Relaxed structures from a DFT study of an N vacancy near the interface of Si3N4 on Si(001)

They can include metastable forms and reference structures, such as a clean host or a free molecule. Learned potentials proposed many of the starting structures, and made any amorphous part.

A periodic cell (H18N71Si163, net moment 1 μB), relaxed in HSE06:
252
Lattice="11.5491 0 0 0 11.5491 0 0.5542 0.4135 28.1478" pbc="T T T"
N 6.859 3.525 0.036
Si 6.569 8.923 0.043
N 11.397 5.021 0.1
H 0.068 5.998 0.246
N 6.573 10.603 0.165
N 4.03 3.969 0.478
N 4.156 0.172 0.6
Si 9.723 0.44 0.824
Si 9.918 4.546 0.978
Si 9.724 8.456 0.964
Si 2.476 3.476 1.154
Si 5.635 3.798 1.215
Si 2.544 11.508 1.259
Si 2.822 7.721 1.357
Si 5.646 11.383 1.438
Si 5.216 7.82 1.565
Si 9.971 2.361 2.223
Si 2.122 5.66 2.358
Si 9.772 6.379 2.377
Si 5.887 5.795 2.521
Si 9.638 10.185 2.49
Si 5.986 1.907 2.576
Si 2.166 9.631 2.602
Si 2.273 1.809 2.709
Si 5.72 9.655 2.955
Si 8.034 2.155 3.724
Si 0.181 6.048 3.711
Si 0.204 2.146 3.794
Si 7.877 6.044 3.779
Si 0.1 9.872 3.782
Si 3.966 5.764 3.895
Si 7.832 9.837 3.965
Si 4.149 1.927 4.064
Si 3.842 9.728 4.241
Si 0.183 4.104 5.119
Si 7.931 4.071 5.12
Si 0.165 0.22 5.199
Si 7.895 0.265 5.228
Si 0.166 7.917 5.153
Si 4.048 3.923 5.311
Si 3.949 7.689 5.327
Si 7.856 7.877 5.251
Si 4.006 0.121 5.504
Si 9.827 4.053 6.523
Si 9.809 0.176 6.605
Si 2.063 4.028 6.571
Si 6.023 4.027 6.566
Si 2.021 7.838 6.621
Si 5.931 7.832 6.605
Si 9.81 7.851 6.563
Si 2.012 0.2 6.694
Si 6.016 0.182 6.69
Si 9.811 2.146 7.922
Si 9.812 5.942 7.944
Si 5.979 2.144 7.985
Si 2.038 2.15 7.992
Si 2.053 5.927 7.969
Si 5.969 5.927 7.965
Si 2.067 9.762 7.976
Si 5.972 9.751 7.977
Si 9.805 9.764 7.954
Si 7.91 2.147 9.322
Si 4.009 2.152 9.298
Si 7.887 5.945 9.319
Si 11.709 5.929 9.345
Si 4.01 5.954 9.291
Si 7.884 9.735 9.342
Si 4.019 9.771 9.307
Si 11.685 2.148 9.354
Si 11.716 9.741 9.351
Si 4.016 0.181 10.596
Si 7.891 0.179 10.604
Si 11.716 0.17 10.624
Si 4 4.068 10.684
Si 7.882 4.063 10.72
Si 11.714 4.058 10.747
Si 4.015 7.845 10.702
Si 7.871 7.817 10.744
Si 11.723 7.817 10.749
Si 5.949 0.218 11.922
Si 2.102 0.202 11.956
Si 5.916 4.083 12.046
Si 9.8 11.664 11.963
Si 2.111 4.078 12.097
Si 9.797 4.07 12.097
Si 2.116 7.829 12.119
Si 5.918 7.829 12.104
Si 9.794 7.787 12.113
Si 9.811 2.05 13.258
Si 5.883 2.122 13.311
Si 2.07 9.853 13.327
Si 5.979 9.87 13.283
Si 2.146 2.1 13.35
Si 9.791 9.761 13.364
Si 2.138 5.932 13.598
Si 5.883 5.913 13.561
Si 9.802 5.921 13.595
Si 7.861 2.011 14.516
Si 11.727 2.02 14.59
Si 4.042 10.02 14.567
Si 7.859 9.749 14.694
Si 11.709 9.776 14.716
Si 4.025 2.194 14.786
Si 7.814 5.853 14.921
Si 11.762 5.924 14.987
Si 4.022 5.926 15.106
Si 7.841 11.735 15.943
Si 7.876 3.736 16.05
Si 4.127 8.22 15.968
Si 11.648 11.725 16.018
Si 4.01 0.277 16.117
Si 11.707 3.787 16.093
Si 7.778 7.875 16.157
Si 11.85 7.977 16.248
Si 3.988 3.82 16.554
H 9.636 9.807 17.13
Si 9.695 0.682 17.279
Si 9.789 3.152 17.288
Si 9.756 8.315 17.31
Si 2.372 8.671 17.398
Si 6.007 11.72 17.402
Si 1.997 11.782 17.398
Si 5.906 8.536 17.468
Si 6.167 3.25 17.596
Si 1.801 3.306 17.717
N 6.076 10.142 18.18
N 2.129 10.24 18.254
N 6.193 1.599 18.449
N 1.639 1.641 18.476
N 2.787 7.412 18.541
N 5.656 7.359 18.721
N 6.692 4.423 18.836
H 6.383 6.65 18.768
N 9.797 3.993 18.879
N 1.321 4.517 18.926
H 11.603 7.205 18.899
H 6.827 10.114 18.877
N 4.01 5.041 19.391
Si 4.197 6.78 19.39
N 11.168 9.884 19.443
Si 9.964 11.151 19.384
Si 1.38 7.329 19.538
Si 8.208 4.134 19.647
Si 9.851 8.72 19.618
Si 11.324 4.245 19.755
Si 1.281 10.141 19.793
Si 0.796 1.366 20.041
Si 5.374 4.148 20.07
N 8.788 10.085 20.104
N 10.692 0.862 20.22
Si 6.222 1.909 20.198
Si 2.467 4.871 20.235
H 10.076 1.64 20.424
N 1.691 8.722 20.547
N 7.691 2.737 20.621
N 0.5 2.924 20.652
N 1.762 6.314 20.809
N 1.619 11.539 20.798
H 6.185 8.829 20.949
H 4.005 10.216 20.885
N 9.321 7.792 21
N 8.387 5.109 21.077
N 4.191 7.092 21.17
N 10.946 5.066 21.266
N 5.886 0.731 21.474
H 6.558 5.539 21.517
Si 2.624 7.685 21.524
N 5.759 4.915 21.588
Si 8.383 9.263 21.594
Si 9.608 6.177 21.687
N 6.653 9.348 21.688
N 3.1 4.312 21.76
N 4.014 10.413 21.885
Si 11.233 3.482 22.034
Si 8.263 3.643 21.983
Si 4.317 5.606 22.161
Si 2.676 11.483 22.221
Si 4.914 1.903 22.348
N 9.744 2.784 22.334
Si 5.707 10.673 22.264
N 3.194 1.581 22.364
H 11.62 8.725 22.452
Si 2.502 3.095 22.83
H 11.036 11.569 22.822
N 11.328 7.957 23.041
N 2.438 8.072 23.103
N 0.814 3.039 23.207
N 8.992 9.562 23.231
N 9.29 6.438 23.421
N 7.994 3.836 23.699
Si 9.838 8.1 23.819
N 2.109 10.848 23.798
N 10.904 11.541 23.83
N 8.229 0.956 23.894
Si 9.098 2.434 23.878
N 4.245 5.892 23.87
Si 1.13 7.423 23.922
N 5.445 1.985 23.988
N 6.08 10.839 23.989
N 1.387 5.78 24.078
H 4.466 7.956 24.177
Si 9.245 11.094 24.202
Si 2.682 9.253 24.296
N 3.085 3.504 24.378
Si 6.618 0.861 24.531
H 0.627 5.269 24.515
Si 8.396 5.346 24.479
Si 2.848 5.185 24.734
N 4.318 8.831 24.668
Si 11.991 2.75 24.837
Si 0.819 11.547 24.781
N 7.036 6.296 24.89
N 10.28 2.549 25.037
Si 5.488 5.636 25.017
Si 4.45 2.792 25.151
N 1.418 8.439 25.307
Si 5.572 9.777 25.266
N 1.295 1.494 25.55
N 10.114 8.408 25.542
N 5.218 4.154 25.822
N 11.95 4.093 25.898
N 8.82 10.835 25.875
N 9.115 4.903 26.01
Si 10.306 3.74 26.235
Si 11.678 9.04 26.249
N 11.917 10.714 26.152
N 6.591 0.973 26.259
N 6.994 8.839 26.279
N 3.919 1.731 26.389
Si 6.762 7.077 26.439
Si 8.832 9.218 26.354
N 2.809 5.341 26.479
N 4.754 10.567 26.51
N 5.178 6.539 26.551
Si 5.033 0.607 27.035
Si 2.292 1.719 26.977
H 4.039 10.013 26.958
Si 4.43 5.091 27.082
Si 8.017 11.911 27.083
Si 1.414 4.58 27.159
H 10.234 3.24 27.61
Si 8.574 5.08 27.678
N 7.768 6.575 27.694
Si 11.998 11.064 27.834
N 9.044 1.312 27.938
N 2.049 3.194 27.954
N 11.605 9.242 28.018
N 2.026 11.884 28.024
H 7.755 2.973 28.138
H 8.373 7.301 28.066
H 2.996 8.321 28.075
N 8.851 8.973 28.059

A periodic cell (H18N71Si163, charge -1), relaxed in HSE06:
252
Lattice="11.5491 0 0 0 11.5491 0 0.5542 0.4135 28.1478" pbc="T T T"
N 6.882 3.543 0.04
Si 6.574 8.958 0.004
N 11.431 4.999 0.105
N 6.563 10.646 0.104
H 0.103 5.977 0.241
N 4.057 3.941 0.46
N 4.169 0.236 0.553
Si 9.72 0.461 0.787
Si 9.736 8.485 0.948
Si 9.943 4.549 0.982
Si 2.502 3.461 1.133
Si 5.653 3.809 1.213
Si 2.564 11.529 1.219
Si 2.832 7.729 1.341
Si 5.653 11.419 1.393
Si 5.228 7.845 1.537
Si 9.968 2.364 2.22
Si 2.137 5.663 2.341
Si 9.786 6.395 2.365
Si 5.893 5.818 2.507
Si 9.641 10.21 2.476
Si 5.993 1.92 2.573
Si 2.178 9.65 2.572
Si 2.274 1.808 2.698
Si 5.721 9.687 2.92
Si 8.034 2.162 3.728
Si 0.192 6.057 3.7
Si 0.204 2.147 3.787
Si 7.884 6.055 3.767
Si 0.107 9.887 3.764
Si 3.972 5.779 3.886
Si 7.829 9.852 3.947
Si 4.147 1.934 4.056
Si 3.848 9.743 4.219
Si 0.177 4.109 5.111
Si 7.924 4.082 5.118
Si 0.166 7.929 5.141
Si 0.161 0.224 5.197
Si 7.889 0.269 5.229
Si 7.848 7.89 5.241
Si 4.042 3.932 5.302
Si 3.946 7.706 5.319
Si 4 0.127 5.498
Si 9.82 4.059 6.521
Si 9.803 0.178 6.606
Si 2.054 4.033 6.566
Si 6.012 4.032 6.566
Si 5.923 7.839 6.604
Si 2.015 7.851 6.617
Si 9.804 7.861 6.555
Si 2.005 0.203 6.694
Si 6.006 0.185 6.692
Si 9.797 2.149 7.923
Si 9.798 5.95 7.942
Si 5.963 2.147 7.989
Si 2.023 2.155 7.992
Si 2.036 5.934 7.964
Si 5.95 5.931 7.968
Si 2.05 9.769 7.985
Si 5.956 9.755 7.985
Si 9.791 9.767 7.96
Si 7.894 2.147 9.327
Si 3.99 2.154 9.304
Si 7.87 5.945 9.321
Si 11.693 5.932 9.348
Si 3.985 5.956 9.295
Si 3.999 9.772 9.319
Si 11.669 2.148 9.359
Si 7.867 9.735 9.352
Si 11.697 9.743 9.366
Si 3.988 0.185 10.609
Si 7.868 0.18 10.617
Si 11.688 0.174 10.642
Si 3.967 4.068 10.693
Si 7.86 4.063 10.727
Si 3.985 7.843 10.713
Si 11.688 4.057 10.754
Si 7.846 7.813 10.753
Si 11.701 7.815 10.764
Si 5.922 0.22 11.933
Si 2.073 0.197 11.977
Si 5.886 4.088 12.047
Si 9.77 11.668 11.99
Si 2.077 4.068 12.117
Si 9.773 4.065 12.112
Si 2.09 7.824 12.146
Si 5.887 7.823 12.114
Si 9.766 7.775 12.126
Si 5.84 2.131 13.313
Si 9.764 2.054 13.298
Si 5.945 9.866 13.289
Si 2.09 2.09 13.382
Si 9.765 9.75 13.373
Si 2.037 9.851 13.357
Si 2.104 5.916 13.624
Si 5.852 5.906 13.576
Si 9.773 5.91 13.617
Si 7.796 2.039 14.546
Si 11.674 1.996 14.646
Si 4.017 10.007 14.593
Si 7.828 9.735 14.691
Si 11.669 9.748 14.745
Si 3.985 2.183 14.796
Si 7.778 5.853 14.942
Si 11.729 5.923 15.02
Si 3.994 5.893 15.131
Si 7.784 11.729 15.918
Si 4.101 8.186 15.973
Si 3.966 0.279 16.138
Si 7.79 3.751 16.111
Si 11.657 3.782 16.131
Si 11.574 11.681 16.07
Si 7.788 7.876 16.168
Si 11.824 7.968 16.3
Si 3.95 3.76 16.605
H 9.618 9.815 17.097
Si 9.596 0.672 17.302
Si 9.717 3.151 17.304
Si 9.743 8.337 17.37
Si 2.376 8.643 17.43
Si 1.944 11.74 17.41
Si 5.976 11.693 17.41
Si 5.89 8.484 17.454
Si 6.118 3.183 17.715
Si 1.743 3.262 17.76
N 6.037 10.098 18.166
N 2.171 10.228 18.262
N 6.239 1.542 18.51
N 1.525 1.587 18.47
N 2.791 7.357 18.549
N 5.643 7.288 18.692
H 6.407 6.631 18.806
N 9.725 3.99 18.9
H 11.659 7.031 18.898
H 6.746 10.042 18.901
N 6.566 4.282 19.01
N 1.302 4.473 18.974
Si 4.201 6.699 19.394
N 11.311 9.605 19.403
N 4.024 4.95 19.494
Si 1.373 7.382 19.575
Si 9.127 11.602 19.558
Si 8.157 4.114 19.718
Si 9.904 8.803 19.651
Si 11.279 4.21 19.76
Si 1.277 10.1 19.804
Si 0.638 1.282 20.012
Si 7.099 1.241 20.106
N 10.509 0.824 20.22
N 8.776 10.029 20.177
Si 5.337 4.005 20.344
Si 2.445 4.879 20.269
N 0.413 2.852 20.636
N 1.875 8.751 20.563
N 7.638 2.763 20.733
N 1.775 6.339 20.839
N 1.547 11.533 20.812
H 10.182 1.468 20.944
H 3.985 10.123 20.897
N 9.314 7.771 21.015
N 8.378 5.104 21.126
H 6.1 8.654 21.122
N 4.245 7.066 21.181
N 10.947 5.049 21.273
N 6.043 0.641 21.415
Si 2.689 7.677 21.535
H 6.538 5.582 21.603
Si 8.35 9.176 21.618
Si 9.616 6.178 21.691
N 6.62 9.265 21.749
N 3.083 4.353 21.814
N 5.787 4.917 21.759
N 4.026 10.444 21.862
Si 5.003 1.949 21.988
Si 11.244 3.47 22.032
Si 8.284 3.651 22.046
N 3.267 1.618 22.228
Si 4.314 5.626 22.211
Si 2.689 11.519 22.162
Si 5.716 10.649 22.25
N 9.762 2.768 22.365
H 11.632 8.724 22.413
Si 2.529 3.078 22.808
H 11.064 11.466 22.796
N 11.358 7.984 23.046
N 2.484 8.071 23.115
N 0.838 3.014 23.19
N 8.978 9.535 23.249
N 9.334 6.429 23.442
N 5.484 2.076 23.745
N 8.042 3.832 23.756
Si 9.864 8.098 23.817
N 2.135 10.882 23.767
N 10.911 11.519 23.801
N 8.249 0.952 23.859
Si 9.129 2.421 23.908
N 4.238 5.927 23.912
Si 1.161 7.446 23.919
N 6.067 10.87 23.971
N 1.389 5.801 24.099
H 4.466 7.95 24.228
Si 9.247 11.078 24.173
Si 2.709 9.285 24.273
Si 6.603 0.918 24.41
N 3.088 3.504 24.358
H 0.615 5.296 24.513
Si 8.437 5.352 24.503
Si 2.849 5.185 24.733
N 4.338 8.85 24.677
Si 0.83 11.548 24.747
Si 12.018 2.751 24.822
N 7.067 6.297 24.896
Si 4.497 2.791 25.02
Si 5.516 5.634 25.01
N 10.311 2.529 25.064
Si 5.594 9.801 25.25
N 1.445 8.473 25.299
N 1.317 1.491 25.52
N 10.139 8.414 25.547
N 5.252 4.131 25.775
N 11.98 4.088 25.89
N 8.829 10.845 25.852
N 9.158 4.907 26.035
N 11.921 10.735 26.131
N 6.598 1.024 26.164
Si 11.697 9.06 26.236
N 3.954 1.723 26.275
Si 10.344 3.734 26.25
N 7.013 8.844 26.27
Si 8.852 9.231 26.34
Si 6.785 7.077 26.441
N 2.838 5.325 26.477
N 4.8 10.581 26.512
N 5.214 6.507 26.563
Si 2.34 1.716 26.914
Si 8.016 0.398 27.013
Si 5.066 0.639 26.978
H 4.071 10.039 26.952
Si 4.462 5.048 27.056
Si 1.446 4.564 27.152
H 10.302 3.257 27.635
Si 8.604 5.095 27.69
N 7.803 6.593 27.698
Si 12.017 11.091 27.806
N 9.042 1.333 27.896
N 2.094 3.174 27.927
N 11.621 9.271 28.009
N 2.057 11.893 27.982
H 7.773 2.99 28.127
H 8.402 7.327 28.062
H 3.001 8.322 28.06
N 8.86 9.009 28.05
